Relaxed structures from a DFT study of these cases:
- MoCl5 adsorbed on a full inhibitor layer of ethanol (bound by EtOH + OH* → C2H5O* + H2O; 5.4 per nm²) on amorphous Al2O3 with 7.2 OH per nm²
- the reaction [C2H5O]* + MoCl5 → Cl* + [C2H5O]MoCl4 at a full inhibitor layer of ethanol (bound by EtOH + OH* → C2H5O* + H2O; 5.4 per nm²) on amorphous Al2O3 with 7.2 OH per nm²
- the reaction MoCl5 → MoCl4* + Cl* at a full inhibitor layer of ethanol (bound by EtOH + OH* → C2H5O* + H2O; 5.4 per nm²) on amorphous Al2O3 with 7.2 OH per nm²
- the reaction O-H* + MoCl5 → O-MoCl4* + HCl at a full inhibitor layer of ethanol (bound by EtOH + OH* → C2H5O* + H2O; 5.4 per nm²) on amorphous Al2O3 with 7.2 OH per nm²
- MoCl5 adsorbed on a full inhibitor layer of ethanol (bound by EtOH + OH* → C2H5O* + H2O; 5.4 per nm²), less one molecule per cell, on amorphous Al2O3 with 7.2 OH per nm²
- the reaction O-H* + MoCl5 → O-MoCl4* + HCl at a full inhibitor layer of ethanol (bound by EtOH + OH* → C2H5O* + H2O; 5.4 per nm²), less one molecule per cell, on amorphous Al2O3 with 7.2 OH per nm²
- the reaction MoCl5 → MoCl4* + Cl* at a full inhibitor layer of ethanol (bound by EtOH + OH* → C2H5O* + H2O; 5.4 per nm²), less one molecule per cell, on amorphous Al2O3 with 7.2 OH per nm²
- the reaction [C2H5O]* + MoCl5 → Cl* + [C2H5O]MoCl4 at a full inhibitor layer of ethanol (bound by EtOH + OH* → C2H5O* + H2O; 5.4 per nm²), less one molecule per cell, on amorphous Al2O3 with 7.2 OH per nm²

They can include metastable forms and reference structures, such as a clean host or a free molecule. Learned potentials proposed many of the starting structures, and made any amorphous part.

A slab (Al36C12H38O61), relaxed in r2SCAN+rVV10 with the first 52 atoms held:
147
Lattice="10.3634 0 0 -0.0736 10.699 0 0 0 27.5" pbc="T T F"
H 0.559 4.656 6
H 9.607 0.713 6.199
H 5.632 10.403 6.731
O 0.467 5.129 6.829
O 9.748 10.666 6.761
H 9.216 6.821 7.071
O 5.081 10.394 7.52
H 5.85 3.325 7.611
H 1.074 0.032 7.696
O 8.667 6.339 7.703
O 9.895 2.857 7.856
O 7.309 9.059 7.923
O 7.394 1.112 8.008
O 5.21 2.731 8.013
O 2.407 3.369 8.13
Al 9.449 4.684 8.081
Al 1.776 5.05 8.104
O 2.843 6.349 8.106
Al 8.641 10.293 8.097
O 1.708 0.529 8.281
Al 1.059 2.227 8.485
Al 5.694 1.061 8.626
O 7.882 4.029 8.639
O 9.609 8.793 8.656
Al 8.473 2.212 8.85
Al 5.698 9.097 8.78
Al 8.071 7.672 8.858
O 3.776 9.044 9.201
Al 3.864 3.176 9.336
O 0.419 4.942 9.326
O 9.387 0.712 9.424
Al 3.141 7.388 9.432
O 4.031 1.361 9.509
O 6.329 7.542 9.528
Al 2.936 10.63 9.5
O 5.972 10.427 9.972
Al 6.879 4.149 10.114
O 0.801 2.328 10.245
O 5.134 4.168 10.174
Al 10.305 8.272 10.16
O 1.593 7.613 10.329
O 9.011 7.104 10.36
O 7.605 2.534 10.503
O 2.728 4.054 10.619
Al 0.226 0.58 10.739
O 4.096 6.629 10.674
Al 0.954 4.024 10.781
O 1.936 10.629 10.955
O 7.274 5.504 11.122
Al 5.875 6.843 11.183
O 9.971 9.604 11.252
Al 4.009 4.947 11.604
Al 5.878 10.114 11.639
Al 8.897 5.926 11.7
O 10.086 4.571 11.963
Al 8.001 1.816 12.097
Al 2.003 7.273 12.082
O 9.716 1.296 12.202
O 6.37 8.456 12.209
O 4.38 10.564 12.482
O 6.866 0.545 12.599
O 2.493 5.641 12.596
O 5.228 5.972 12.621
O 0.299 7.435 12.672
Al 2.551 10.418 12.684
O 4.497 3.58 12.751
Al 10.115 9.147 12.903
O 2.748 8.545 13.056
O 7.584 3.123 13.165
O 2.284 1.475 13.299
O 8.644 5.94 13.506
O 0.901 10.255 13.534
Al 0.358 1.242 13.729
Al 3.518 2.553 13.759
Al 5.998 3.356 13.784
Al 9.735 4.368 13.85
Al 7.091 8.531 13.898
Al 5.392 0.246 14.014
O 8.838 8.607 13.952
O 0.141 2.883 14.341
Al 2.282 5.407 14.33
Al 5.124 6.179 14.321
Al 9.961 7.065 14.446
O 5.058 1.918 14.473
O 0.59 5.537 14.594
O 6.498 7.151 14.788
O 6.625 9.996 14.829
O 2.905 3.819 14.9
O 6.012 4.734 14.916
O 3.489 6.622 14.899
Al 2.839 8.396 14.926
O 3.898 10.028 14.871
O 9.426 0.811 14.978
Al 7.632 5.631 15.055
O 0.979 8.072 15.186
O 8.631 4.182 15.363
Al 9.223 2.521 15.722
Al 8.074 0.012 15.751
H 3.895 10.101 15.845
O 8.847 6.757 15.887
H 0.74 8.609 15.952
O 7.556 1.693 16.232
C 2.594 3.313 16.246
H 2.878 2.255 16.257
H 1.516 3.356 16.383
O 3.005 8.753 16.671
H 5.632 2.052 16.845
H 4.432 4.06 17.094
O 8.399 9.672 17.064
C 6.651 2.19 17.218
O 10.102 2.466 17.226
H 9.884 5.611 17.244
C 9.253 6.503 17.228
H 6.819 3.269 17.299
C 3.359 4.089 17.286
H 3.041 5.132 17.307
H 4.729 6.901 17.541
H 2.21 7.03 17.494
H 0.041 9.395 17.531
H 9.842 7.353 17.579
H 7.427 5.472 17.742
C 2.83 7.902 17.766
H 9.866 0.304 17.853
C 9.513 9.944 17.892
H 7.41 7.229 18.049
C 8.024 6.327 18.089
H 0.468 4.11 18.233
H 3.161 3.66 18.271
C 4.169 7.436 18.313
C 10.157 3.247 18.377
H 6.641 0.443 18.482
C 6.826 1.516 18.559
H 9.171 3.676 18.624
H 4.767 8.297 18.619
H 2.278 8.432 18.556
H 7.84 1.658 18.934
H 8.294 6.121 19.127
H 4.044 6.774 19.174
H 6.123 1.939 19.281
H 1.275 2.001 19.323
C 9.253 9.532 19.328
H 9.034 8.467 19.403
C 0.305 2.444 19.561
H 8.398 10.078 19.734
H 9.985 1.63 19.811
H 10.126 9.749 19.948
H 0.418 3.081 20.442

A slab (Al36C12Cl5H38MoO61, net moment 1 μB), relaxed in r2SCAN+rVV10 with the first 52 atoms held:
153
Lattice="10.3634 0 0 -0.0736 10.699 0 0 0 30" pbc="T T F"
H 0.559 4.656 6
H 9.607 0.713 6.199
H 5.632 10.403 6.731
O 0.467 5.129 6.829
O 9.748 10.666 6.761
H 9.216 6.821 7.071
O 5.081 10.394 7.52
H 5.85 3.325 7.611
H 1.074 0.032 7.696
O 8.667 6.339 7.703
O 9.895 2.857 7.856
O 7.309 9.059 7.923
O 7.394 1.112 8.008
O 5.21 2.731 8.013
O 2.407 3.369 8.13
Al 9.449 4.684 8.081
Al 1.776 5.05 8.104
O 2.843 6.349 8.106
Al 8.641 10.293 8.097
O 1.708 0.529 8.281
Al 1.059 2.227 8.485
Al 5.694 1.061 8.626
O 7.882 4.029 8.639
O 9.609 8.793 8.656
Al 8.473 2.212 8.85
Al 5.698 9.097 8.78
Al 8.071 7.672 8.858
O 3.776 9.044 9.201
Al 3.864 3.176 9.336
O 0.419 4.942 9.326
O 9.387 0.712 9.424
Al 3.141 7.388 9.432
O 4.031 1.361 9.509
O 6.329 7.542 9.528
Al 2.936 10.63 9.5
O 5.972 10.427 9.972
Al 6.879 4.149 10.114
O 0.801 2.328 10.245
O 5.134 4.168 10.174
Al 10.305 8.272 10.16
O 1.593 7.613 10.329
O 9.011 7.104 10.36
O 7.605 2.534 10.503
O 2.728 4.054 10.619
Al 0.226 0.58 10.739
O 4.096 6.629 10.674
Al 0.954 4.024 10.781
O 1.936 10.629 10.955
O 7.274 5.504 11.122
Al 5.875 6.843 11.183
O 9.971 9.604 11.252
Al 4.009 4.947 11.604
Al 5.869 10.118 11.648
Al 8.89 5.924 11.703
O 10.094 4.583 11.963
Al 8.001 1.817 12.102
Al 2.01 7.261 12.071
O 9.715 1.287 12.214
O 6.375 8.466 12.222
O 4.373 10.549 12.543
O 6.857 0.553 12.59
O 2.491 5.627 12.586
O 5.234 5.969 12.608
O 0.331 7.464 12.695
Al 2.532 10.437 12.672
O 4.506 3.575 12.762
Al 10.117 9.166 12.9
O 2.757 8.554 13.02
O 7.59 3.122 13.169
O 2.301 1.466 13.316
O 8.672 5.969 13.508
O 0.899 10.267 13.539
Al 0.335 1.244 13.764
Al 3.53 2.548 13.776
Al 6.01 3.349 13.799
Al 9.763 4.397 13.86
Al 7.119 8.566 13.916
Al 5.396 0.227 14.047
O 8.864 8.627 13.956
O 0.161 2.9 14.336
Al 2.306 5.373 14.325
Al 5.171 6.181 14.303
O 5.061 1.897 14.49
Al 10.008 7.102 14.453
O 0.625 5.571 14.597
O 3.519 6.612 14.823
O 6.521 7.173 14.785
Al 2.87 8.329 14.832
O 6.653 10.038 14.837
O 2.944 3.814 14.922
O 6.052 4.751 14.9
O 9.403 0.845 15.033
O 3.942 9.807 15.018
Al 7.673 5.673 15.069
O 1.067 8.134 15.22
O 8.672 4.229 15.36
Al 9.255 2.573 15.756
Al 8.013 0.122 15.851
O 8.892 6.821 15.876
H 0.823 8.648 16.003
H 4.141 9.965 15.969
O 7.572 1.829 16.295
H 3.213 2.3 16.311
C 2.733 3.284 16.29
H 1.663 3.139 16.429
H 6.719 3.58 16.884
H 5.658 2.184 16.954
H 4.424 4.335 17.117
C 6.669 2.529 17.17
O 10.151 2.566 17.24
O 8.17 9.774 17.186
C 3.359 4.192 17.312
H 2.873 5.17 17.34
C 9.259 6.767 17.257
Cl 3.13 7.845 17.316
H 10.056 6.031 17.386
Cl 1.69 10.695 17.452
H 9.631 7.75 17.553
H 7.628 5.446 17.756
Cl 4.965 10.519 17.82
H 0.7 4.279 17.941
H 7.277 7.195 17.932
C 8.034 6.42 18.064
C 10.322 3.52 18.244
H 3.243 3.733 18.297
H 9.004 0.557 18.429
H 9.392 4.081 18.427
H 9.834 9.764 18.401
C 8.812 10.166 18.385
C 6.975 2.382 18.642
H 7.964 2.763 18.887
H 5.197 6.286 18.915
H 6.903 1.348 18.971
Mo 3.106 9.689 19.024
H 8.275 6.335 19.125
H 6.232 2.957 19.203
H 1.351 2.326 19.365
C 0.422 2.872 19.532
C 8.075 9.664 19.608
H 7.025 9.966 19.583
H 8.11 8.575 19.665
H 10.048 2.154 19.897
C 5.204 6.356 20.002
O 4.055 8.473 19.972
Cl 1.182 8.794 20.03
H 3.062 6.713 20.167
H 0.591 3.623 20.31
H 6.135 6.825 20.32
Cl 3.275 0.777 20.45
H 5.158 5.349 20.422
C 4.015 7.15 20.485
H 8.54 10.061 20.513
H 4.006 7.252 21.575

A slab (Al36C10ClH33O60), relaxed in r2SCAN+rVV10 with the first 52 atoms held:
140
Lattice="10.3634 0 0 -0.0736 10.699 0 0 0 30" pbc="T T F"
H 0.559 4.656 6
H 9.607 0.713 6.199
H 5.632 10.403 6.731
O 0.467 5.129 6.829
O 9.748 10.666 6.761
H 9.216 6.821 7.071
O 5.081 10.394 7.52
H 5.85 3.325 7.611
H 1.074 0.032 7.696
O 8.667 6.339 7.703
O 9.895 2.857 7.856
O 7.309 9.059 7.923
O 7.394 1.112 8.008
O 5.21 2.731 8.013
O 2.407 3.369 8.13
Al 9.449 4.684 8.081
Al 1.776 5.05 8.104
O 2.843 6.349 8.106
Al 8.641 10.293 8.097
O 1.708 0.529 8.281
Al 1.059 2.227 8.485
Al 5.694 1.061 8.626
O 7.882 4.029 8.639
O 9.609 8.793 8.656
Al 8.473 2.212 8.85
Al 5.698 9.097 8.78
Al 8.071 7.672 8.858
O 3.776 9.044 9.201
Al 3.864 3.176 9.336
O 0.419 4.942 9.326
O 9.387 0.712 9.424
Al 3.141 7.388 9.432
O 4.031 1.361 9.509
O 6.329 7.542 9.528
Al 2.936 10.63 9.5
O 5.972 10.427 9.972
Al 6.879 4.149 10.114
O 0.801 2.328 10.245
O 5.134 4.168 10.174
Al 10.305 8.272 10.16
O 1.593 7.613 10.329
O 9.011 7.104 10.36
O 7.605 2.534 10.503
O 2.728 4.054 10.619
Al 0.226 0.58 10.739
O 4.096 6.629 10.674
Al 0.954 4.024 10.781
O 1.936 10.629 10.955
O 7.274 5.504 11.122
Al 5.875 6.843 11.183
O 9.971 9.604 11.252
Al 4.009 4.947 11.604
Al 5.877 10.112 11.641
Al 8.893 5.92 11.699
O 10.085 4.57 11.96
Al 8.001 1.818 12.099
Al 2.008 7.293 12.076
O 9.718 1.298 12.204
O 6.372 8.455 12.21
O 4.384 10.557 12.508
O 6.866 0.543 12.598
O 2.489 5.66 12.569
O 5.237 5.963 12.616
O 0.313 7.458 12.684
Al 2.552 10.434 12.68
O 4.454 3.594 12.806
Al 10.112 9.162 12.904
O 2.76 8.559 13.052
O 7.563 3.122 13.158
O 2.302 1.474 13.345
O 8.652 5.944 13.504
O 0.909 10.26 13.517
Al 0.369 1.244 13.733
Al 5.986 3.355 13.795
Al 3.5 2.572 13.859
Al 9.749 4.373 13.852
Al 7.1 8.529 13.9
Al 5.415 0.247 14.019
O 8.847 8.614 13.959
O 0.154 2.886 14.336
Al 2.291 5.438 14.296
Al 5.147 6.171 14.318
Al 9.977 7.075 14.442
O 5.062 1.908 14.498
O 0.6 5.547 14.571
O 6.517 7.146 14.784
O 6.643 9.996 14.829
O 6.025 4.732 14.924
O 3.513 6.638 14.862
Al 2.859 8.379 14.903
O 3.93 9.954 14.933
O 9.45 0.806 14.974
O 2.901 3.885 14.958
Al 7.649 5.629 15.062
O 1.024 8.084 15.189
O 8.643 4.173 15.357
Al 9.24 2.513 15.732
Al 8.039 10.685 15.752
O 8.877 6.75 15.886
H 3.981 10.082 15.896
H 0.866 8.35 16.106
O 7.603 1.661 16.249
H 1.405 3.43 16.329
C 2.424 3.804 16.354
H 2.436 4.831 16.741
H 3.319 1.902 16.818
H 5.664 1.727 16.875
O 8.415 9.638 17.061
C 6.638 2.083 17.21
O 10.149 2.46 17.217
C 3.314 2.932 17.186
H 6.607 3.178 17.183
H 4.332 3.317 17.207
H 9.939 5.605 17.23
C 9.287 6.483 17.227
Cl 3.025 8.545 17.202
H 0.054 9.389 17.549
H 9.852 7.342 17.595
H 7.5 5.383 17.73
H 9.854 0.282 17.88
C 9.518 9.917 17.908
H 7.412 7.141 18.033
C 8.058 6.263 18.079
H 2.924 2.909 18.205
H 0.559 4.04 18.288
C 10.198 3.212 18.389
H 6.918 0.484 18.619
C 6.922 1.575 18.604
H 9.23 3.693 18.605
H 7.89 1.922 18.963
H 8.328 6.07 19.119
H 6.149 1.932 19.289
C 9.248 9.492 19.337
H 1.187 1.843 19.366
H 9.013 8.429 19.397
C 0.251 2.364 19.58
H 9.865 1.605 19.811
H 8.405 10.043 19.756
H 10.127 9.684 19.957
H 0.392 2.988 20.466

A slab (Al36C10Cl5H34MoO61, net moment 1 μB), relaxed in r2SCAN+rVV10 with the first 52 atoms held:
147
Lattice="10.3634 0 0 -0.0736 10.699 0 0 0 30" pbc="T T F"
H 0.559 4.656 6
H 9.607 0.713 6.199
H 5.632 10.403 6.731
O 0.467 5.129 6.829
O 9.748 10.666 6.761
H 9.216 6.821 7.071
O 5.081 10.394 7.52
H 5.85 3.325 7.611
H 1.074 0.032 7.696
O 8.667 6.339 7.703
O 9.895 2.857 7.856
O 7.309 9.059 7.923
O 7.394 1.112 8.008
O 5.21 2.731 8.013
O 2.407 3.369 8.13
Al 9.449 4.684 8.081
Al 1.776 5.05 8.104
O 2.843 6.349 8.106
Al 8.641 10.293 8.097
O 1.708 0.529 8.281
Al 1.059 2.227 8.485
Al 5.694 1.061 8.626
O 7.882 4.029 8.639
O 9.609 8.793 8.656
Al 8.473 2.212 8.85
Al 5.698 9.097 8.78
Al 8.071 7.672 8.858
O 3.776 9.044 9.201
Al 3.864 3.176 9.336
O 0.419 4.942 9.326
O 9.387 0.712 9.424
Al 3.141 7.388 9.432
O 4.031 1.361 9.509
O 6.329 7.542 9.528
Al 2.936 10.63 9.5
O 5.972 10.427 9.972
Al 6.879 4.149 10.114
O 0.801 2.328 10.245
O 5.134 4.168 10.174
Al 10.305 8.272 10.16
O 1.593 7.613 10.329
O 9.011 7.104 10.36
O 7.605 2.534 10.503
O 2.728 4.054 10.619
Al 0.226 0.58 10.739
O 4.096 6.629 10.674
Al 0.954 4.024 10.781
O 1.936 10.629 10.955
O 7.274 5.504 11.122
Al 5.875 6.843 11.183
O 9.971 9.604 11.252
Al 4.009 4.947 11.604
Al 5.88 10.114 11.637
Al 8.892 5.934 11.717
O 10.076 4.571 11.958
Al 8.015 1.808 12.089
Al 2.008 7.265 12.082
O 9.727 1.294 12.207
O 6.368 8.451 12.199
O 4.388 10.559 12.498
O 6.88 0.536 12.595
O 2.494 5.633 12.601
O 5.226 5.982 12.621
O 4.52 3.574 12.731
O 0.299 7.431 12.666
Al 2.555 10.414 12.679
Al 10.129 9.145 12.902
O 2.757 8.542 13.051
O 7.624 3.106 13.179
O 2.3 1.476 13.299
O 8.637 5.944 13.533
O 0.911 10.262 13.524
Al 0.384 1.255 13.724
Al 3.546 2.55 13.741
Al 6.024 3.37 13.763
Al 9.691 4.369 13.847
Al 7.093 8.511 13.871
O 8.836 8.632 13.94
Al 5.409 0.239 14.021
O 0.121 2.888 14.34
Al 2.278 5.392 14.337
Al 5.144 6.173 14.324
Al 9.967 7.042 14.437
O 5.088 1.918 14.454
O 0.583 5.516 14.588
O 6.502 7.168 14.818
O 6.648 9.982 14.822
O 2.912 3.796 14.89
O 6.022 4.732 14.888
O 3.5 6.607 14.894
Al 2.847 8.374 14.92
O 3.92 10 14.902
O 9.488 0.812 15.014
O 0.993 8.074 15.137
Al 7.629 5.662 15.234
O 8.617 4.185 15.378
Al 9.198 2.524 15.709
Al 8.072 10.639 15.702
O 8.918 6.815 15.938
H 3.905 10.098 15.87
H 0.785 8.472 15.992
H 3.128 2.24 16.232
C 2.661 3.232 16.224
O 7.609 1.569 16.302
H 1.587 3.1 16.338
H 8.635 7.671 16.324
O 2.965 8.681 16.689
H 6.188 2.952 16.805
H 5.676 1.273 16.938
O 8.587 9.441 16.863
H 0.191 10.122 16.987
C 6.508 1.96 17.131
H 4.325 4.285 17.099
O 10.025 2.648 17.275
C 3.266 4.106 17.287
H 2.755 5.069 17.341
H 0.348 4.581 17.472
H 1.736 7.224 17.507
C 9.793 9.616 17.603
Cl 6.727 5.474 17.705
C 2.672 7.776 17.718
Cl 5.758 8.572 17.717
H 3.46 7.011 17.786
H 10.173 8.616 17.855
C 10.103 3.83 18.007
H 9.108 4.322 18.07
H 3.161 3.623 18.26
H 9.383 0.746 18.616
C 6.844 1.961 18.604
H 7.701 2.604 18.807
C 9.577 10.419 18.868
H 7.065 0.955 18.962
H 1.781 9.262 18.995
C 2.542 8.485 19.052
H 5.99 2.346 19.167
H 1.227 3.034 19.346
Mo 6.647 7.274 19.27
H 3.483 8.963 19.331
C 0.279 3.573 19.398
H 8.788 9.977 19.479
H 0.127 10.455 19.465
Cl 8.82 6.928 19.672
H 2.265 7.783 19.842
H 0.437 4.511 19.935
H 9.947 2.959 19.975
Cl 5.159 6.041 20.412
Cl 6.521 8.943 20.848

A slab (Al36C10Cl5H34MoO61, net moment 1 μB), relaxed in r2SCAN+rVV10 with the first 52 atoms held:
147
Lattice="10.3634 0 0 -0.0736 10.699 0 0 0 30" pbc="T T F"
H 0.559 4.656 6
H 9.607 0.713 6.199
H 5.632 10.403 6.731
O 0.467 5.129 6.829
O 9.748 10.666 6.761
H 9.216 6.821 7.071
O 5.081 10.394 7.52
H 5.85 3.325 7.611
H 1.074 0.032 7.696
O 8.667 6.339 7.703
O 9.895 2.857 7.856
O 7.309 9.059 7.923
O 7.394 1.112 8.008
O 5.21 2.731 8.013
O 2.407 3.369 8.13
Al 9.449 4.684 8.081
Al 1.776 5.05 8.104
O 2.843 6.349 8.106
Al 8.641 10.293 8.097
O 1.708 0.529 8.281
Al 1.059 2.227 8.485
Al 5.694 1.061 8.626
O 7.882 4.029 8.639
O 9.609 8.793 8.656
Al 8.473 2.212 8.85
Al 5.698 9.097 8.78
Al 8.071 7.672 8.858
O 3.776 9.044 9.201
Al 3.864 3.176 9.336
O 0.419 4.942 9.326
O 9.387 0.712 9.424
Al 3.141 7.388 9.432
O 4.031 1.361 9.509
O 6.329 7.542 9.528
Al 2.936 10.63 9.5
O 5.972 10.427 9.972
Al 6.879 4.149 10.114
O 0.801 2.328 10.245
O 5.134 4.168 10.174
Al 10.305 8.272 10.16
O 1.593 7.613 10.329
O 9.011 7.104 10.36
O 7.605 2.534 10.503
O 2.728 4.054 10.619
Al 0.226 0.58 10.739
O 4.096 6.629 10.674
Al 0.954 4.024 10.781
O 1.936 10.629 10.955
O 7.274 5.504 11.122
Al 5.875 6.843 11.183
O 9.971 9.604 11.252
Al 4.009 4.947 11.604
Al 5.88 10.12 11.638
Al 8.895 5.932 11.717
O 10.077 4.567 11.961
Al 8.013 1.816 12.093
Al 2 7.264 12.077
O 9.725 1.3 12.203
O 6.361 8.454 12.196
O 4.385 10.56 12.494
O 6.872 0.549 12.594
O 2.493 5.636 12.597
O 5.224 5.982 12.626
O 4.523 3.572 12.737
O 0.287 7.422 12.656
Al 2.553 10.417 12.679
Al 10.127 9.141 12.902
O 2.744 8.541 13.046
O 7.623 3.115 13.183
O 2.301 1.477 13.303
O 8.629 5.929 13.535
O 0.908 10.262 13.52
Al 0.377 1.251 13.723
Al 3.542 2.556 13.751
Al 6.024 3.368 13.775
Al 9.693 4.357 13.853
Al 7.083 8.512 13.867
O 8.826 8.621 13.928
Al 5.394 0.245 14.02
Al 2.272 5.403 14.331
Al 5.134 6.174 14.33
O 0.135 2.883 14.352
Al 9.949 7.041 14.431
O 5.081 1.921 14.478
O 0.578 5.525 14.585
O 6.498 7.164 14.814
O 6.628 9.983 14.807
O 2.916 3.819 14.883
O 6.022 4.734 14.905
O 3.488 6.622 14.899
Al 2.818 8.383 14.915
O 3.894 10.002 14.886
O 9.469 0.801 14.991
O 0.958 8.092 15.124
Al 7.634 5.648 15.21
O 8.632 4.178 15.395
Al 9.243 2.518 15.738
Al 8.037 10.662 15.694
H 3.838 10.134 15.849
O 8.893 6.817 15.932
H 0.716 8.57 15.927
H 2.889 2.239 16.224
C 2.64 3.307 16.233
O 7.628 1.6 16.305
H 8.595 7.669 16.317
H 1.57 3.385 16.411
O 2.906 8.729 16.677
H 6.152 2.919 16.793
O 8.479 9.438 16.857
H 5.157 0.626 16.971
H 4.533 3.969 17.017
C 3.472 4.043 17.246
H 0.036 10.164 17.217
C 6.7 2.104 17.267
O 10.136 2.53 17.254
H 3.21 5.103 17.277
H 9.961 5.243 17.5
H 1.492 7.48 17.544
Cl 5.603 8.319 17.594
C 9.575 9.653 17.741
C 5.757 1.047 17.781
C 2.47 7.946 17.756
Cl 6.852 5.405 17.865
H 3.163 7.107 17.923
H 7.263 2.528 18.102
H 1.187 4.753 18.116
H 9.943 8.671 18.065
H 3.294 3.627 18.24
H 6.299 0.237 18.271
C 0.115 4.716 18.303
C 9.979 3.281 18.423
H 5.072 1.483 18.511
H 8.948 0.781 18.627
H 8.918 3.332 18.722
H 1.711 9.627 18.869
C 9.174 10.481 18.945
C 2.381 8.779 19.02
H 0.146 2.771 19.239
H 10.288 5.235 19.246
Mo 6.388 7.215 19.324
H 3.362 9.174 19.289
H 8.346 10.014 19.482
H 10.012 10.588 19.638
H 2.01 8.182 19.857
Cl 8.491 7.151 20.066
Cl 4.894 5.896 20.363
Cl 5.886 8.958 20.751

A slab (Al36C10Cl5H34MoO61, net moment 1 μB), relaxed in r2SCAN+rVV10 with the first 52 atoms held:
147
Lattice="10.3634 0 0 -0.0736 10.699 0 0 0 30" pbc="T T F"
H 0.559 4.656 6
H 9.607 0.713 6.199
H 5.632 10.403 6.731
O 0.467 5.129 6.829
O 9.748 10.666 6.761
H 9.216 6.821 7.071
O 5.081 10.394 7.52
H 5.85 3.325 7.611
H 1.074 0.032 7.696
O 8.667 6.339 7.703
O 9.895 2.857 7.856
O 7.309 9.059 7.923
O 7.394 1.112 8.008
O 5.21 2.731 8.013
O 2.407 3.369 8.13
Al 9.449 4.684 8.081
Al 1.776 5.05 8.104
O 2.843 6.349 8.106
Al 8.641 10.293 8.097
O 1.708 0.529 8.281
Al 1.059 2.227 8.485
Al 5.694 1.061 8.626
O 7.882 4.029 8.639
O 9.609 8.793 8.656
Al 8.473 2.212 8.85
Al 5.698 9.097 8.78
Al 8.071 7.672 8.858
O 3.776 9.044 9.201
Al 3.864 3.176 9.336
O 0.419 4.942 9.326
O 9.387 0.712 9.424
Al 3.141 7.388 9.432
O 4.031 1.361 9.509
O 6.329 7.542 9.528
Al 2.936 10.63 9.5
O 5.972 10.427 9.972
Al 6.879 4.149 10.114
O 0.801 2.328 10.245
O 5.134 4.168 10.174
Al 10.305 8.272 10.16
O 1.593 7.613 10.329
O 9.011 7.104 10.36
O 7.605 2.534 10.503
O 2.728 4.054 10.619
Al 0.226 0.58 10.739
O 4.096 6.629 10.674
Al 0.954 4.024 10.781
O 1.936 10.629 10.955
O 7.274 5.504 11.122
Al 5.875 6.843 11.183
O 9.971 9.604 11.252
Al 4.009 4.947 11.604
Al 5.879 10.116 11.637
Al 8.893 5.935 11.717
O 10.079 4.574 11.96
Al 8.012 1.811 12.091
Al 2.005 7.264 12.082
O 9.724 1.297 12.201
O 6.365 8.451 12.196
O 4.386 10.562 12.493
O 6.876 0.54 12.594
O 2.495 5.633 12.603
O 5.224 5.982 12.622
O 4.516 3.571 12.738
O 0.296 7.431 12.665
Al 2.555 10.415 12.68
Al 10.128 9.145 12.902
O 2.751 8.542 13.05
O 7.616 3.103 13.183
O 2.297 1.479 13.303
O 8.638 5.946 13.532
O 0.91 10.264 13.521
Al 0.381 1.254 13.716
Al 3.539 2.555 13.754
Al 6.02 3.366 13.773
Al 9.704 4.378 13.849
Al 7.09 8.512 13.866
O 8.833 8.629 13.937
Al 5.397 0.244 14.02
O 0.128 2.889 14.338
Al 2.281 5.401 14.34
Al 5.139 6.176 14.325
Al 9.958 7.05 14.44
O 5.078 1.919 14.475
O 0.587 5.531 14.593
O 6.502 7.165 14.812
O 6.631 9.979 14.809
O 2.915 3.81 14.903
O 6.018 4.733 14.894
O 3.497 6.621 14.9
Al 2.832 8.383 14.921
O 3.9 10.008 14.887
O 9.468 0.806 14.985
O 0.976 8.091 15.142
Al 7.63 5.659 15.222
O 8.629 4.191 15.37
Al 9.202 2.522 15.686
Al 8.037 10.665 15.691
O 8.905 6.819 15.942
H 3.854 10.13 15.852
H 0.74 8.557 15.953
O 7.598 1.614 16.256
H 3.29 2.376 16.34
C 2.699 3.295 16.263
H 8.613 7.672 16.326
H 1.643 3.043 16.362
O 2.943 8.731 16.684
H 6.129 2.922 16.822
O 8.516 9.469 16.867
H 5.215 0.607 17.119
H 4.203 4.573 17.131
H 0.069 10.242 17.143
H 2.548 5.205 17.247
C 6.734 2.132 17.272
O 9.995 2.608 17.27
C 3.157 4.3 17.284
H 0.318 4.541 17.489
H 1.57 7.471 17.594
Cl 6.757 5.396 17.734
Cl 5.678 8.38 17.656
C 9.65 9.701 17.699
C 2.547 7.953 17.779
C 5.852 1.069 17.878
H 3.258 7.129 17.938
H 7.358 2.587 18.048
C 10.079 3.782 18.018
H 10.058 8.724 17.986
H 9.084 4.268 18.101
H 3.053 3.878 18.285
H 6.441 0.288 18.359
H 5.201 1.514 18.634
H 9.034 0.797 18.66
H 1.795 9.642 18.885
C 9.288 10.493 18.94
C 2.468 8.796 19.037
H 1.211 2.965 19.337
Mo 6.549 7.178 19.284
H 3.453 9.195 19.292
C 0.265 3.507 19.402
H 8.497 9.995 19.502
H 10.157 10.603 19.593
Cl 8.718 6.957 19.772
H 0.431 4.439 19.946
H 2.106 8.208 19.884
H 9.934 2.891 19.977
Cl 5.077 5.888 20.39
Cl 6.251 8.872 20.814
